Relaxed structures: Fm-3m Li2Se(110) on I-42m Cu2CdGeTe4(001)

3 cells of Li2Se(110) on 2 of Cu2CdGeTe4(001), with [001] along [100]; the film is strained by +3.3% and −2.6% in the plane and −0.2% along its normal. The learned potential PET-MAD placed the film on the substrate, for up to three pairs of terminations. DFT then relaxed up to 6 Å on each side of the interface, with the rest of the substrate held and the rest of the film rigid, and the same atoms of each slab alone.

The interface (8 Cd, 16 Cu, 8 Ge, 54 Li, 27 Se and 32 Te atoms), relaxed in r2SCAN+rVV10:
145
Lattice="6.1527 0 0 0 12.3054 0 0 0 56" pbc="T T F"
Cu 3.08 0.031 7.61
Cu 3.08 6.184 7.61
Te 4.927 1.585 7.65
Te 1.264 4.595 7.652
Te 4.927 7.737 7.65
Te 1.264 10.747 7.652
Cd 3.074 3.067 9.225
Cd 3.074 9.22 9.225
Ge 6.15 6.15 9.341
Ge 6.15 12.302 9.341
Te 4.674 4.692 10.949
Te 4.674 10.845 10.949
Te 1.471 1.457 10.951
Te 1.471 7.609 10.951
Cu 3.076 0 12.283
Cu 0 3.076 12.283
Cu 3.076 6.153 12.283
Cu 0 9.229 12.283
Te 4.527 1.626 13.624
Te 1.626 4.527 13.624
Te 4.527 7.779 13.624
Te 1.626 10.679 13.624
Cd 0 0 15.268
Ge 3.076 3.076 15.268
Cd 0 6.153 15.268
Ge 3.076 9.229 15.268
Te 1.626 1.626 16.912
Te 4.527 4.527 16.912
Te 1.626 7.779 16.912
Te 4.527 10.679 16.912
Cu 3.076 0 18.252
Cu 0 3.076 18.252
Cu 3.076 6.153 18.252
Cu 0 9.229 18.252
Te 4.702 1.45 19.593
Te 1.45 4.702 19.593
Te 4.702 7.603 19.593
Te 1.45 10.855 19.593
Ge 0 0 21.237
Cd 3.076 3.076 21.237
Ge 0 6.153 21.237
Cd 3.076 9.229 21.237
Te 1.45 1.45 22.881
Te 4.702 4.702 22.881
Te 1.45 7.603 22.881
Te 4.702 10.855 22.881
Cu 3.076 0 24.221
Cu 0 3.076 24.221
Cu 3.076 6.153 24.221
Cu 0 9.229 24.221
Te 1.587 4.547 25.535
Te 4.567 7.758 25.529
Te 4.56 1.606 25.573
Te 1.598 10.691 25.569
Ge 3.055 3.086 27.13
Ge 3.102 9.213 27.129
Cd 0.012 6.171 27.261
Cd 6.152 12.292 27.312
Te 4.378 4.59 28.794
Te 1.812 7.712 28.821
Te 1.796 1.56 28.856
Te 4.378 10.704 28.865
Cu 0.166 3.266 29.633
Cu 5.941 8.922 29.619
Li 1.442 1.894 31.737
Li 4.688 1.908 31.711
Li 4.609 5.952 31.679
Li 1.409 6.07 31.707
Li 1.369 10.124 31.695
Li 4.613 10.169 31.72
Se 6.117 12.18 31.764
Se 0.046 3.985 31.921
Se 5.983 8.043 31.865
Se 2.99 10.129 33.746
Se 3.065 1.906 33.766
Li 4.575 3.962 33.848
Se 3.019 6.02 33.751
Li 1.457 8.08 33.823
Li 4.491 8.083 33.849
Li 1.463 12.178 33.793
Li 4.602 12.165 33.791
Li 1.558 3.949 33.876
Li 1.505 1.901 35.896
Li 4.568 1.905 35.898
Se 6.11 3.965 35.928
Li 1.486 6.024 35.896
Li 4.56 6.018 35.896
Se 6.09 8.073 35.916
Li 1.487 10.127 35.892
Li 4.544 10.132 35.889
Se 6.103 12.168 35.921
Se 3.025 1.916 38.004
Li 1.482 3.967 38.004
Li 4.568 3.967 38.004
Se 3.025 6.018 38.004
Li 1.482 8.069 38.004
Li 4.568 8.069 38.004
Se 3.025 10.12 38.004
Li 1.482 12.171 38.004
Li 4.568 12.171 38.004
Li 1.492 1.916 40.106
Li 4.558 1.916 40.106
Se 6.102 3.967 40.106
Li 1.492 6.018 40.106
Li 4.558 6.018 40.106
Se 6.102 8.069 40.106
Li 1.492 10.12 40.106
Li 4.558 10.12 40.106
Se 6.102 12.171 40.106
Se 3.025 1.916 42.207
Li 1.482 3.967 42.207
Li 4.568 3.967 42.207
Se 3.025 6.018 42.207
Li 1.482 8.069 42.207
Li 4.568 8.069 42.207
Se 3.025 10.12 42.207
Li 1.482 12.171 42.207
Li 4.568 12.171 42.207
Li 1.493 1.918 44.299
Li 4.557 1.915 44.298
Se 6.1 3.967 44.275
Li 1.493 6.02 44.299
Li 4.557 6.017 44.298
Se 6.1 8.068 44.275
Li 1.493 10.121 44.299
Li 4.557 10.119 44.298
Se 6.1 12.17 44.275
Se 3.022 1.915 46.444
Li 1.443 3.967 46.384
Li 4.586 3.966 46.38
Se 3.022 6.017 46.444
Li 1.443 8.069 46.384
Li 4.586 8.067 46.38
Se 3.022 10.119 46.444
Li 1.443 12.17 46.384
Li 4.586 12.169 46.38
Li 1.31 1.915 48.373
Li 4.726 1.916 48.376
Se 6.094 3.964 48.446
Li 1.31 6.017 48.373
Li 4.726 6.018 48.376
Se 6.094 8.066 48.446
Li 1.31 10.118 48.373
Li 4.726 10.12 48.376
Se 6.094 12.168 48.446

The strained slab of Fm-3m Li2Se(110) alone (54 Li and 27 Se atoms), relaxed in r2SCAN+rVV10:
81
Lattice="6.1527 0 0 0 12.3054 0 0 0 30.24" pbc="T T F"
Se 6.09 3.964 6.787
Se 6.095 8.065 6.787
Se 6.117 12.167 6.789
Li 1.313 1.923 6.862
Li 4.74 1.907 6.869
Li 1.291 6.017 6.882
Li 4.716 6.019 6.855
Li 1.312 10.112 6.871
Li 4.739 10.124 6.866
Se 3.029 1.913 8.782
Li 1.457 3.961 8.841
Li 4.584 3.964 8.842
Se 3.021 6.015 8.784
Li 1.456 8.071 8.843
Li 4.592 8.064 8.843
Se 3.029 10.117 8.786
Li 1.471 12.169 8.84
Li 4.599 12.166 8.847
Li 1.496 1.911 10.926
Li 4.558 1.918 10.923
Se 6.104 3.963 10.947
Li 1.494 6.014 10.924
Li 4.556 6.016 10.923
Se 6.104 8.065 10.948
Li 1.496 10.117 10.926
Li 4.558 10.117 10.928
Se 6.105 12.167 10.947
Se 3.029 1.914 13.012
Li 1.486 3.965 13.012
Li 4.572 3.964 13.012
Se 3.029 6.015 13.012
Li 1.486 8.066 13.012
Li 4.572 8.066 13.012
Se 3.029 10.117 13.012
Li 1.486 12.168 13.012
Li 4.572 12.168 13.012
Li 1.496 1.913 15.114
Li 4.562 1.914 15.114
Se 6.106 3.965 15.113
Li 1.496 6.015 15.114
Li 4.562 6.016 15.114
Se 6.106 8.066 15.113
Li 1.496 10.117 15.114
Li 4.562 10.117 15.114
Se 6.106 12.168 15.113
Se 3.029 1.914 17.215
Li 1.486 3.965 17.215
Li 4.572 3.964 17.215
Se 3.029 6.015 17.215
Li 1.486 8.066 17.215
Li 4.572 8.066 17.215
Se 3.029 10.117 17.215
Li 1.486 12.168 17.215
Li 4.572 12.168 17.215
Li 1.497 1.915 19.307
Li 4.561 1.913 19.305
Se 6.104 3.964 19.282
Li 1.497 6.017 19.307
Li 4.561 6.014 19.305
Se 6.104 8.066 19.282
Li 1.497 10.119 19.307
Li 4.561 10.116 19.305
Se 6.104 12.168 19.282
Li 1.447 3.964 21.392
Li 4.59 3.963 21.387
Li 1.447 8.066 21.392
Li 4.59 8.065 21.387
Li 1.447 12.168 21.392
Li 4.59 12.167 21.387
Se 3.026 1.913 21.451
Se 3.026 6.014 21.451
Se 3.026 10.116 21.451
Li 1.314 1.912 23.381
Li 4.73 1.914 23.383
Li 1.314 6.014 23.381
Li 4.73 6.016 23.383
Li 1.314 10.116 23.381
Li 4.73 10.117 23.383
Se 6.098 3.962 23.453
Se 6.098 8.063 23.453
Se 6.098 12.165 23.453
